Relaxed structures from a DFT study of Ru substituting for Al at the (101)[010] symmetric tilt grain boundary in θ-CuAl2

They can include metastable forms and reference structures, such as a clean host or a free molecule. Learned potentials proposed many of the starting structures, and made any amorphous part.

A periodic cell (Al111Cu56Ru), relaxed in r2SCAN with the first 28 atoms held:
168
Lattice="9.0021 -3.8423 0 6.0014 7.6847 0 0 0 26.5595" pbc="T T T"
Cu 6.043 -1.487 0
Al 4.078 0.1 0
Al 10.079 0.101 0
Al 1.006 0.968 0
Al 7.007 0.969 0
Cu 3.042 2.355 0
Cu 9.043 2.356 0
Al 7.079 3.943 0
Al 13.08 3.943 0
Al 4.006 4.811 0
Al 10.007 4.811 0
Cu 6.042 6.198 0
Al 8.067 -1.391 1.569
Al 5.066 2.451 1.569
Al 11.068 2.452 1.569
Al 8.067 6.294 1.569
Cu 8.968 -3.787 1.955
Cu 5.968 0.055 1.955
Cu 11.969 0.055 1.955
Cu 8.968 3.897 1.955
Cu 8.968 -3.787 24.604
Cu 5.968 0.055 24.604
Cu 11.969 0.055 24.604
Cu 8.968 3.897 24.604
Al 8.067 -1.391 24.991
Al 5.066 2.451 24.991
Al 11.068 2.452 24.991
Al 8.067 6.294 24.991
Al 2.09 1.594 2.37
Al 8.097 1.589 2.371
Al 5.097 5.432 2.367
Al 11.1 5.431 2.373
Al 3.959 0.089 3.509
Al 9.963 0.082 3.517
Al 6.961 3.925 3.499
Al 12.968 3.921 3.507
Cu 8.995 -2.25 3.82
Cu 5.995 1.589 3.822
Cu 11.999 1.59 3.812
Cu 8.994 5.439 3.813
Al 6.955 -0.758 4.178
Al 3.952 3.086 4.177
Al 9.953 3.086 4.179
Al 6.949 6.931 4.18
Al 2.039 1.604 5.374
Al 8.043 1.587 5.38
Al 5.044 5.429 5.366
Al 11.038 5.434 5.359
Cu 8.996 -0.76 5.722
Cu 2.987 -0.741 5.704
Cu 5.998 3.09 5.7
Cu 12.001 3.08 5.701
Al 8.045 -3.1 6.043
Al 11.045 0.738 6.044
Al 8.038 4.597 6.034
Al 5.034 0.756 6.059
Al 6.942 -0.744 7.234
Al 9.957 3.096 7.215
Al 3.956 3.092 7.257
Al 6.954 6.933 7.25
Cu 8.999 0.738 7.603
Cu 2.983 0.766 7.593
Cu 6.005 4.58 7.584
Cu 12.003 4.59 7.563
Al 3.955 -1.589 7.887
Al 9.939 -1.599 7.947
Al 6.964 2.245 7.921
Al 12.973 2.246 7.911
Al 8.023 -3.125 9.129
Al 5.015 0.766 9.095
Al 11.086 0.769 9.093
Al 8.066 4.598 9.092
Cu 5.986 -1.605 9.431
Cu 9.025 2.276 9.421
Cu 2.973 2.258 9.497
Cu 6.026 6.06 9.468
Al 2.038 -0.093 9.785
Al 8.008 -0.081 9.819
Al 5.078 3.722 9.792
Al 11.064 3.749 9.776
Al 3.911 -1.59 10.936
Al 12.934 2.257 10.928
Al 9.881 -1.614 10.963
Al 6.961 2.188 10.96
Cu 5.897 -0.054 11.257
Cu 3.12 3.775 11.341
Cu 9.06 3.809 11.294
Cu 6.058 7.581 11.322
Al 10.094 1.491 11.618
Al 7.097 -2.294 11.686
Al 6.971 5.17 11.725
Al 3.877 1.384 11.783
Ru 8.29 0.03 12.443
Al 10.766 -0.731 13.25
Al 8.127 2.689 13.242
Cu 9.009 -2.427 13.32
Al 5.159 -1.073 13.276
Al 1.961 -0.145 13.286
Cu 6 1.408 13.284
Cu 12.04 1.494 13.296
Al 14.086 2.825 13.289
Al 4.964 3.681 13.309
Al 10.983 3.721 13.278
Cu 9.019 5.277 13.282
Al 9.789 1.226 14.786
Al 3.946 1.359 14.807
Al 6.982 5.178 14.838
Al 7.001 -2.459 14.869
Cu 9.066 3.725 15.215
Cu 3.037 3.761 15.21
Cu 6.042 -0.086 15.261
Cu 6.076 7.598 15.254
Al 3.943 -1.639 15.612
Al 9.958 -1.641 15.648
Al 6.916 2.224 15.619
Al 12.928 2.238 15.634
Al 2.083 -0.129 16.78
Al 8.06 -0.134 16.804
Al 5.051 3.74 16.755
Al 11.06 3.734 16.781
Cu 6.03 -1.619 17.099
Cu 3.038 2.222 17.076
Cu 9.026 2.207 17.074
Cu 6.029 6.059 17.087
Al 11.06 0.729 17.425
Al 8.072 4.557 17.431
Al 8.069 -3.125 17.469
Al 5.063 0.729 17.456
Al 3.974 -1.617 18.64
Al 9.985 -1.608 18.641
Al 6.985 2.224 18.644
Al 12.981 2.227 18.653
Cu 3.016 0.732 18.972
Cu 9.027 0.733 18.98
Cu 6.023 4.572 18.968
Cu 12.017 4.576 18.981
Al 6.973 -0.762 19.327
Al 3.974 3.075 19.303
Al 9.966 3.077 19.314
Al 6.968 6.919 19.318
Al 8.052 -3.109 20.519
Al 5.056 0.731 20.51
Al 11.062 0.732 20.511
Al 8.058 4.573 20.516
Cu 6.007 3.076 20.849
Cu 3.006 -0.768 20.853
Cu 9.015 -0.768 20.858
Cu 12.006 3.075 20.858
Al 2.057 1.579 21.186
Al 8.052 1.579 21.183
Al 5.052 5.423 21.183
Al 11.05 5.423 21.19
Al 6.965 -0.761 22.382
Al 3.968 3.083 22.383
Al 9.959 3.081 22.382
Al 6.963 6.922 22.379
Cu 9.007 -2.258 22.745
Cu 6.005 1.584 22.739
Cu 12.003 1.583 22.743
Cu 9.004 5.429 22.747
Al 3.968 0.078 23.05
Al 6.968 3.918 23.05
Al 9.968 0.077 23.055
Al 12.971 3.918 23.053
Al 2.105 1.584 24.195
Al 8.1 1.585 24.194
Al 5.104 5.422 24.19
Al 11.104 5.426 24.193

A periodic cell (Al111Cu56Ru), relaxed in r2SCAN with the first 28 atoms held:
168
Lattice="9.0021 -3.8423 0 6.0014 7.6847 0 0 0 26.5595" pbc="T T T"
Cu 6.043 -1.487 0
Al 4.078 0.1 0
Al 10.079 0.101 0
Al 1.006 0.968 0
Al 7.007 0.969 0
Cu 3.042 2.355 0
Cu 9.043 2.356 0
Al 7.079 3.943 0
Al 13.08 3.943 0
Al 4.006 4.811 0
Al 10.007 4.811 0
Cu 6.042 6.198 0
Al 8.067 -1.391 1.569
Al 5.066 2.451 1.569
Al 11.068 2.452 1.569
Al 8.067 6.294 1.569
Cu 8.968 -3.787 1.955
Cu 5.968 0.055 1.955
Cu 11.969 0.055 1.955
Cu 8.968 3.897 1.955
Cu 8.968 -3.787 24.604
Cu 5.968 0.055 24.604
Cu 11.969 0.055 24.604
Cu 8.968 3.897 24.604
Al 8.067 -1.391 24.991
Al 5.066 2.451 24.991
Al 11.068 2.452 24.991
Al 8.067 6.294 24.991
Al 2.101 1.587 2.369
Al 8.102 1.589 2.368
Al 5.1 5.431 2.367
Al 11.1 5.432 2.37
Al 3.966 0.083 3.511
Al 9.969 0.083 3.51
Al 6.968 3.922 3.505
Al 12.973 3.924 3.509
Cu 9.004 -2.252 3.813
Cu 6.002 1.589 3.815
Cu 12.002 1.589 3.814
Cu 8.999 5.435 3.814
Al 6.959 -0.759 4.177
Al 3.956 3.081 4.178
Al 9.957 3.087 4.176
Al 6.957 6.929 4.182
Al 2.048 1.591 5.376
Al 8.05 1.585 5.364
Al 5.051 5.43 5.366
Al 11.048 5.435 5.364
Cu 3.002 -0.753 5.71
Cu 9.011 -0.76 5.705
Cu 6.003 3.083 5.703
Cu 12.004 3.084 5.7
Al 8.053 -3.1 6.042
Al 8.052 4.586 6.038
Al 5.051 0.744 6.05
Al 11.064 0.738 6.051
Al 6.961 -0.75 7.226
Al 9.963 3.088 7.239
Al 6.961 6.938 7.236
Al 3.969 3.083 7.261
Cu 3.007 0.756 7.597
Cu 9.024 0.751 7.57
Cu 6.012 4.58 7.58
Cu 12.012 4.587 7.573
Al 3.958 -1.601 7.908
Al 9.978 -1.588 7.944
Al 6.976 2.232 7.907
Al 12.977 2.247 7.897
Al 8.063 -3.081 9.106
Al 5.044 0.751 9.123
Al 11.082 0.753 9.125
Al 8.059 4.581 9.094
Cu 5.993 -1.596 9.445
Cu 6.014 6.082 9.443
Cu 9.019 2.227 9.474
Cu 3.008 2.251 9.508
Al 8.052 -0.138 9.735
Al 2.027 -0.072 9.787
Al 5.05 3.741 9.801
Al 11.032 3.763 9.778
Al 3.905 -1.592 10.913
Al 6.936 2.206 10.906
Al 12.923 2.244 10.897
Al 9.973 -1.594 11.098
Cu 6.044 -0.079 11.316
Cu 9.021 3.781 11.335
Cu 6.017 7.614 11.296
Cu 3.089 3.791 11.383
Al 6.852 -2.534 11.669
Al 9.96 1.452 11.694
Al 6.958 5.274 11.665
Al 3.88 1.397 11.782
Cu 8.792 -2.485 13.281
Al 5.035 -1.004 13.284
Ru 10.284 -0.381 13.28
Al 7.863 -0.16 13.29
Al 1.888 -0.022 13.294
Cu 5.957 1.455 13.285
Cu 12.012 1.571 13.281
Al 14.057 2.816 13.28
Al 7.783 3.097 13.282
Al 4.869 3.718 13.295
Al 10.865 3.775 13.292
Cu 8.941 5.386 13.286
Al 3.883 1.391 14.796
Al 6.856 -2.535 14.9
Al 9.96 1.447 14.873
Al 6.947 5.261 14.9
Cu 3.08 3.792 15.184
Cu 9.021 3.78 15.232
Cu 6.043 -0.079 15.256
Cu 6.013 7.612 15.268
Al 9.972 -1.594 15.464
Al 3.901 -1.587 15.652
Al 6.933 2.209 15.659
Al 12.924 2.247 15.659
Al 2.025 -0.068 16.77
Al 8.057 -0.144 16.827
Al 5.046 3.743 16.756
Al 11.033 3.762 16.785
Cu 5.993 -1.596 17.123
Cu 9.017 2.226 17.092
Cu 3.007 2.253 17.056
Cu 6.013 6.082 17.119
Al 5.038 0.751 17.444
Al 11.076 0.751 17.44
Al 8.06 -3.083 17.459
Al 8.055 4.58 17.47
Al 9.976 -1.587 18.621
Al 3.958 -1.6 18.659
Al 6.975 2.234 18.658
Al 12.977 2.246 18.668
Cu 3.003 0.756 18.962
Cu 9.022 0.751 18.995
Cu 6.009 4.58 18.98
Cu 12.01 4.585 18.991
Al 6.963 -0.75 19.34
Al 3.972 3.082 19.3
Al 9.961 3.09 19.328
Al 6.963 6.937 19.322
Al 8.051 -3.099 20.522
Al 5.049 0.745 20.508
Al 11.063 0.738 20.513
Al 8.048 4.589 20.523
Cu 9.011 -0.759 20.86
Cu 3 -0.749 20.853
Cu 6.003 3.084 20.858
Cu 12.003 3.084 20.865
Al 2.045 1.591 21.181
Al 8.047 1.587 21.196
Al 5.048 5.427 21.195
Al 11.044 5.434 21.198
Al 6.963 -0.756 22.385
Al 3.96 3.086 22.383
Al 9.96 3.088 22.388
Al 6.96 6.928 22.379
Cu 9.004 -2.252 22.749
Cu 6 1.589 22.744
Cu 12.001 1.588 22.747
Cu 8.999 5.435 22.747
Al 3.967 0.083 23.05
Al 9.968 0.082 23.058
Al 6.966 3.924 23.057
Al 12.97 3.922 23.057
Al 2.101 1.587 24.196
Al 8.1 1.588 24.193
Al 5.101 5.426 24.194
Al 11.102 5.428 24.192

A slab (Al111Cu56Ru), relaxed in r2SCAN with the first 28 atoms held:
168
Lattice="9.0021 -3.8423 0 6.0014 7.6847 0 0 0 38.04" pbc="T T F"
Cu 5.957 0.001 16.125
Cu 11.958 0.001 16.125
Cu 8.958 3.843 16.125
Cu 14.96 3.843 16.125
Al 8.061 -1.443 16.526
Al 5.061 2.399 16.526
Al 11.062 2.399 16.526
Al 8.061 6.241 16.526
Cu 6.03 -1.553 18.077
Al 4.078 0.04 18.078
Al 10.079 0.041 18.078
Al 1.004 0.894 18.084
Al 7.005 0.895 18.084
Cu 3.03 2.289 18.077
Cu 9.031 2.29 18.077
Al 7.079 3.883 18.078
Al 13.08 3.883 18.078
Al 4.005 4.737 18.084
Al 10.006 4.737 18.084
Cu 6.03 6.132 18.077
Al 8.042 -1.456 19.645
Al 5.041 2.386 19.645
Al 11.043 2.386 19.645
Al 8.042 6.228 19.645
Cu 5.951 -0.002 20.035
Cu 11.953 -0.001 20.035
Cu 8.952 3.841 20.035
Cu 14.954 3.84 20.035
Al 7.318 -2.094 6.495
Al 4.313 1.745 6.498
Al 10.317 1.745 6.496
Al 7.314 5.587 6.496
Cu 5.969 -0.025 6.762
Cu 11.972 -0.024 6.76
Cu 8.97 3.818 6.762
Cu 14.972 3.818 6.76
Al 3.991 -1.568 7.147
Al 9.995 -1.566 7.141
Al 6.99 2.275 7.147
Al 12.995 2.276 7.144
Al 2.009 -0.076 8.303
Al 8.013 -0.079 8.304
Al 5.011 3.766 8.303
Al 11.013 3.763 8.304
Cu 5.998 -1.619 8.652
Cu 2.996 2.224 8.652
Cu 8.998 2.223 8.651
Cu 5.998 6.067 8.653
Al 8.016 -3.143 9.005
Al 5.015 0.701 9.006
Al 11.017 0.7 9.006
Al 8.016 4.542 9.006
Al 3.955 -1.642 10.18
Al 9.957 -1.641 10.178
Al 6.955 2.2 10.179
Al 12.957 2.201 10.178
Cu 2.979 0.692 10.528
Cu 8.981 0.693 10.528
Cu 5.98 4.535 10.528
Cu 11.982 4.535 10.528
Al 6.945 -0.801 10.855
Al 3.945 3.041 10.853
Al 9.947 3.04 10.854
Al 6.944 6.884 10.854
Al 8.027 -3.154 12.045
Al 5.026 0.689 12.044
Al 11.028 0.688 12.043
Al 8.028 4.531 12.043
Cu 2.982 -0.81 12.396
Cu 8.984 -0.811 12.396
Cu 5.983 3.033 12.395
Cu 11.985 3.032 12.396
Al 2.025 1.539 12.721
Al 8.026 1.539 12.72
Al 5.025 5.381 12.72
Al 11.027 5.382 12.72
Al 6.939 -0.812 13.909
Al 3.939 3.029 13.909
Al 9.941 3.03 13.91
Al 6.939 6.872 13.909
Cu 8.981 -2.308 14.27
Cu 5.981 1.535 14.269
Cu 11.982 1.533 14.269
Cu 8.982 5.376 14.269
Al 3.947 0.024 14.591
Al 9.95 0.022 14.591
Al 6.95 3.865 14.59
Al 12.95 3.864 14.59
Al 2.08 1.534 15.72
Al 8.082 1.534 15.719
Al 5.082 5.376 15.719
Al 11.084 5.376 15.719
Al 2.07 1.534 20.449
Al 5.076 5.377 20.448
Al 8.086 1.528 20.451
Al 11.085 5.372 20.452
Al 3.946 0.021 21.557
Al 9.943 0.019 21.589
Al 6.943 3.868 21.563
Al 12.949 3.861 21.591
Cu 8.976 -2.317 21.909
Cu 5.978 1.534 21.884
Cu 11.98 1.53 21.902
Cu 8.982 5.367 21.886
Al 9.946 3.023 22.246
Al 6.943 6.871 22.246
Al 6.938 -0.816 22.253
Al 3.93 3.025 22.251
Al 2.034 1.524 23.437
Al 8.029 1.533 23.414
Al 5.03 5.377 23.435
Al 11.039 5.362 23.441
Cu 2.987 -0.826 23.75
Cu 8.982 -0.833 23.799
Cu 5.983 3.03 23.757
Cu 11.986 3.013 23.798
Al 8.048 -3.176 24.148
Al 5.033 0.673 24.085
Al 11.013 0.676 24.131
Al 8.035 4.521 24.114
Al 6.908 -0.807 25.3
Al 3.958 3.014 25.274
Al 9.934 3.031 25.31
Al 6.973 6.846 25.323
Cu 3 0.658 25.611
Cu 8.95 0.697 25.618
Cu 5.977 4.529 25.619
Cu 12.001 4.515 25.659
Al 3.921 -1.671 25.972
Al 9.97 -1.683 26.007
Al 6.934 2.183 25.974
Al 12.915 2.156 26.026
Al 5.034 0.68 27.149
Al 8.053 -3.133 27.217
Al 10.947 0.615 27.198
Al 8.008 4.534 27.161
Cu 3.082 2.197 27.438
Cu 5.932 -1.659 27.5
Cu 8.96 2.189 27.489
Cu 5.972 6.006 27.498
Al 5.068 3.66 27.83
Al 10.98 3.699 27.845
Al 7.98 -0.173 27.854
Al 1.894 -0.006 27.866
Ru 9.789 -1.611 28.674
Al 3.856 -1.614 28.993
Al 6.966 2.139 29.043
Al 12.907 2.146 28.983
Cu 3.008 3.692 29.318
Cu 5.907 -0.149 29.374
Cu 8.951 3.693 29.361
Cu 5.881 7.486 29.412
Al 6.949 -2.436 29.701
Al 9.878 1.275 29.694
Al 3.902 1.386 29.687
Al 6.938 5.251 29.717
Al 1.901 -0.017 30.848
Al 7.951 -0.181 30.888
Al 10.927 3.701 30.851
Al 4.96 3.751 30.872
Al 10.655 -0.912 31.217
Cu 11.907 1.374 31.22
Cu 8.988 5.301 31.239
Cu 8.855 -2.476 31.273
Cu 5.989 1.441 31.252
Al 4.583 -0.581 31.529
Al 13.546 3.153 31.522
Al 7.609 3.257 31.531

A slab (Al111Cu56Ru), relaxed in r2SCAN with the first 28 atoms held:
168
Lattice="9.0021 -3.8423 0 6.0014 7.6847 0 0 0 38.04" pbc="T T F"
Cu 5.957 0.001 16.125
Cu 11.958 0.001 16.125
Cu 8.958 3.843 16.125
Cu 14.96 3.843 16.125
Al 8.061 -1.443 16.526
Al 5.061 2.399 16.526
Al 11.062 2.399 16.526
Al 8.061 6.241 16.526
Cu 6.03 -1.553 18.077
Al 4.078 0.04 18.078
Al 10.079 0.041 18.078
Al 1.004 0.894 18.084
Al 7.005 0.895 18.084
Cu 3.03 2.289 18.077
Cu 9.031 2.29 18.077
Al 7.079 3.883 18.078
Al 13.08 3.883 18.078
Al 4.005 4.737 18.084
Al 10.006 4.737 18.084
Cu 6.03 6.132 18.077
Al 8.042 -1.456 19.645
Al 5.041 2.386 19.645
Al 11.043 2.386 19.645
Al 8.042 6.228 19.645
Cu 5.951 -0.002 20.035
Cu 11.953 -0.001 20.035
Cu 8.952 3.841 20.035
Cu 14.954 3.84 20.035
Al 7.31 -2.101 6.497
Al 4.311 1.744 6.497
Al 10.313 1.744 6.497
Al 7.313 5.586 6.497
Cu 5.967 -0.027 6.761
Cu 11.968 -0.026 6.76
Cu 8.968 3.816 6.761
Cu 14.97 3.816 6.76
Al 3.989 -1.569 7.145
Al 9.991 -1.569 7.143
Al 6.989 2.273 7.144
Al 12.991 2.274 7.144
Al 2.008 -0.079 8.303
Al 8.01 -0.081 8.303
Al 5.009 3.763 8.302
Al 11.011 3.763 8.304
Cu 5.995 -1.62 8.654
Cu 2.995 2.223 8.652
Cu 8.995 2.222 8.652
Cu 5.995 6.065 8.652
Al 8.014 -3.144 9.005
Al 5.013 0.699 9.006
Al 11.014 0.698 9.005
Al 8.013 4.541 9.005
Al 3.953 -1.643 10.179
Al 9.955 -1.644 10.178
Al 6.954 2.199 10.179
Al 12.955 2.199 10.178
Cu 2.978 0.691 10.528
Cu 8.979 0.691 10.528
Cu 5.978 4.533 10.527
Cu 11.98 4.533 10.529
Al 6.943 -0.803 10.855
Al 3.942 3.04 10.854
Al 9.945 3.039 10.854
Al 6.943 6.882 10.853
Al 8.027 -3.156 12.043
Al 5.024 0.688 12.044
Al 11.027 0.687 12.044
Al 8.026 4.53 12.043
Cu 2.981 -0.811 12.396
Cu 8.983 -0.812 12.396
Cu 5.983 3.031 12.396
Cu 11.983 3.031 12.396
Al 2.025 1.539 12.72
Al 8.026 1.538 12.721
Al 5.024 5.38 12.72
Al 11.025 5.38 12.72
Al 6.939 -0.814 13.909
Al 3.939 3.029 13.91
Al 9.94 3.029 13.91
Al 6.938 6.87 13.909
Cu 8.982 -2.31 14.269
Cu 5.981 1.533 14.27
Cu 11.982 1.533 14.269
Cu 8.982 5.375 14.269
Al 3.947 0.022 14.59
Al 9.949 0.021 14.591
Al 6.947 3.865 14.592
Al 12.951 3.863 14.591
Al 2.081 1.533 15.721
Al 8.083 1.533 15.72
Al 5.081 5.376 15.72
Al 11.083 5.376 15.719
Al 2.079 1.533 20.445
Al 8.08 1.532 20.451
Al 5.082 5.372 20.453
Al 11.083 5.375 20.451
Al 3.944 0.029 21.571
Al 9.951 0.025 21.57
Al 6.948 3.867 21.578
Al 12.948 3.867 21.58
Cu 8.985 -2.314 21.896
Cu 5.977 1.531 21.892
Cu 11.985 1.531 21.896
Cu 8.988 5.376 21.901
Al 6.942 -0.815 22.244
Al 3.942 3.032 22.248
Al 6.947 6.872 22.247
Al 9.951 3.031 22.251
Al 2.042 1.535 23.435
Al 8.036 1.529 23.418
Al 5.034 5.376 23.44
Al 11.047 5.369 23.443
Cu 2.992 -0.812 23.776
Cu 8.988 -0.821 23.766
Cu 5.985 3.024 23.775
Cu 11.998 3.022 23.783
Al 8.039 -3.161 24.126
Al 5.045 0.678 24.125
Al 11.046 0.669 24.116
Al 8.018 4.536 24.117
Al 6.958 -0.823 25.323
Al 3.942 3.019 25.327
Al 9.946 3.037 25.281
Al 6.946 6.872 25.319
Cu 2.993 0.677 25.638
Cu 9.002 0.68 25.611
Cu 5.951 4.537 25.637
Cu 12.001 4.511 25.66
Al 3.974 -1.657 25.987
Al 9.991 -1.636 25.986
Al 12.876 2.127 26.034
Al 6.923 2.18 25.963
Al 8.001 4.566 27.121
Al 8.06 -3.149 27.174
Al 5.047 0.66 27.195
Al 10.929 0.674 27.361
Cu 8.929 2.239 27.404
Cu 6.036 -1.683 27.539
Cu 3.028 2.147 27.525
Cu 5.965 6.029 27.512
Al 2.022 -0.187 27.847
Al 8.07 -0.119 27.855
Al 11.01 3.632 27.852
Al 5.047 3.665 27.873
Al 3.955 -1.688 29.043
Al 9.976 -1.645 29.021
Al 7.005 2.12 29.046
Al 12.923 2.113 29.041
Cu 8.948 3.723 29.266
Cu 5.955 -0.198 29.402
Cu 3.046 3.615 29.44
Cu 5.964 7.532 29.386
Ru 9.71 1.107 29.675
Al 6.988 5.197 29.736
Al 6.823 -2.568 29.813
Al 3.985 1.356 29.769
Al 10.873 3.375 30.774
Al 7.956 -0.155 30.907
Al 1.978 -0.115 30.899
Al 5.104 3.691 30.916
Cu 8.937 -2.469 31.281
Cu 12.053 1.289 31.3
Cu 6.043 1.417 31.303
Cu 9.062 5.177 31.265
Al 10.558 -0.65 31.475
Al 8.142 2.774 31.453
Al 13.659 3.084 31.538
Al 4.626 -0.626 31.555

A slab (Al111Cu56Ru), relaxed in r2SCAN with the first 28 atoms held:
168
Lattice="9.0021 -3.8423 0 6.0014 7.6847 0 0 0 38.04" pbc="T T F"
Cu 5.957 0.001 16.125
Cu 11.958 0.001 16.125
Cu 8.958 3.843 16.125
Cu 14.96 3.843 16.125
Al 8.061 -1.443 16.526
Al 5.061 2.399 16.526
Al 11.062 2.399 16.526
Al 8.061 6.241 16.526
Cu 6.03 -1.553 18.077
Al 4.078 0.04 18.078
Al 10.079 0.041 18.078
Al 1.004 0.894 18.084
Al 7.005 0.895 18.084
Cu 3.03 2.289 18.077
Cu 9.031 2.29 18.077
Al 7.079 3.883 18.078
Al 13.08 3.883 18.078
Al 4.005 4.737 18.084
Al 10.006 4.737 18.084
Cu 6.03 6.132 18.077
Al 8.042 -1.456 19.645
Al 5.041 2.386 19.645
Al 11.043 2.386 19.645
Al 8.042 6.228 19.645
Cu 5.951 -0.002 20.035
Cu 11.953 -0.001 20.035
Cu 8.952 3.841 20.035
Cu 14.954 3.84 20.035
Al 7.604 -1.782 6.446
Al 4.168 1.628 6.543
Al 7.256 5.51 6.538
Al 9.675 1.025 6.58
Cu 14.9 3.79 6.697
Cu 5.872 -0.066 6.769
Cu 11.927 -0.064 6.816
Cu 8.941 3.707 6.779
Al 6.968 2.201 7.065
Al 13.015 2.164 7.082
Al 3.888 -1.616 7.198
Ru 9.753 -1.456 7.707
Al 1.905 0.072 8.233
Al 11.025 3.659 8.238
Al 5.075 3.736 8.272
Al 7.864 -0.038 8.452
Cu 5.938 -1.665 8.612
Cu 3.126 2.224 8.719
Cu 8.973 2.239 8.713
Cu 6.013 6.048 8.66
Al 8.053 -3.138 8.906
Al 5.05 0.674 9.048
Al 10.999 0.671 9.017
Al 8.003 4.525 9.025
Al 12.971 2.173 10.123
Al 3.942 -1.663 10.187
Al 9.995 -1.673 10.213
Al 6.947 2.198 10.199
Cu 3.004 0.666 10.544
Cu 5.994 4.533 10.55
Cu 12.027 4.516 10.471
Cu 8.968 0.712 10.589
Al 6.995 6.859 10.83
Al 6.896 -0.814 10.904
Al 3.986 3.022 10.879
Al 9.972 3.049 10.851
Al 8.057 -3.175 12.023
Al 11.025 0.676 12.041
Al 5.03 0.682 12.075
Al 8.046 4.523 12.055
Cu 3.001 -0.824 12.415
Cu 8.987 -0.835 12.388
Cu 5.995 3.029 12.417
Cu 12.01 3.018 12.36
Al 2.047 1.523 12.736
Al 5.036 5.379 12.711
Al 11.04 5.356 12.696
Al 8.025 1.535 12.762
Al 6.942 -0.822 13.916
Al 3.941 3.027 13.915
Al 9.959 3.031 13.902
Al 6.956 6.866 13.911
Cu 8.988 -2.319 14.265
Cu 5.983 1.538 14.289
Cu 11.987 1.532 14.259
Cu 8.994 5.37 14.28
Al 3.953 0.015 14.608
Al 9.951 0.016 14.583
Al 6.953 3.868 14.602
Al 12.954 3.862 14.573
Al 2.084 1.533 15.722
Al 8.096 1.526 15.722
Al 5.08 5.378 15.718
Al 11.096 5.367 15.72
Al 11.079 5.377 20.45
Al 2.076 1.536 20.451
Al 8.078 1.535 20.451
Al 5.076 5.377 20.452
Al 3.944 0.031 21.576
Al 9.947 0.03 21.578
Al 6.944 3.872 21.576
Al 12.946 3.872 21.578
Cu 8.979 -2.307 21.893
Cu 5.981 1.535 21.894
Cu 11.981 1.534 21.895
Cu 8.979 5.378 21.893
Al 6.94 -0.811 22.249
Al 3.94 3.03 22.248
Al 9.942 3.033 22.248
Al 6.938 6.874 22.25
Al 2.033 1.536 23.434
Al 8.034 1.535 23.436
Al 5.031 5.376 23.435
Al 11.033 5.378 23.434
Cu 2.984 -0.811 23.776
Cu 8.987 -0.811 23.776
Cu 5.985 3.031 23.776
Cu 11.986 3.032 23.776
Al 8.035 -3.154 24.123
Al 5.033 0.689 24.122
Al 11.036 0.688 24.124
Al 8.034 4.53 24.122
Al 6.948 -0.805 25.311
Al 3.948 3.038 25.313
Al 9.95 3.037 25.313
Al 6.949 6.879 25.313
Cu 2.986 0.694 25.64
Cu 8.988 0.694 25.64
Cu 5.987 4.536 25.64
Cu 11.989 4.536 25.64
Al 3.95 -1.649 25.987
Al 9.953 -1.649 25.988
Al 6.952 2.193 25.988
Al 12.953 2.193 25.987
Al 8.04 -3.143 27.168
Al 5.038 0.7 27.167
Al 11.04 0.701 27.169
Al 8.039 4.542 27.168
Cu 6.001 -1.651 27.508
Cu 3 2.191 27.509
Cu 9.002 2.191 27.51
Cu 6.001 6.033 27.509
Al 8.034 -0.151 27.85
Al 2.032 -0.151 27.85
Al 5.032 3.692 27.851
Al 11.034 3.692 27.851
Al 9.975 -1.65 29.035
Al 3.973 -1.649 29.034
Al 6.974 2.193 29.035
Al 12.975 2.193 29.034
Cu 5.989 -0.12 29.373
Cu 2.987 3.722 29.375
Cu 8.989 3.722 29.375
Cu 5.989 7.564 29.373
Al 6.972 -2.426 29.734
Al 3.972 1.417 29.734
Al 9.972 1.417 29.735
Al 6.971 5.259 29.734
Al 1.992 -0.075 30.887
Al 7.992 -0.076 30.888
Al 4.992 3.768 30.887
Al 10.995 3.767 30.887
Cu 9.016 -2.374 31.269
Cu 6.015 1.469 31.269
Cu 12.016 1.469 31.27
Cu 9.017 5.311 31.269
Al 4.673 -0.599 31.533
Al 10.67 -0.596 31.535
Al 7.67 3.246 31.535
Al 13.674 3.243 31.533
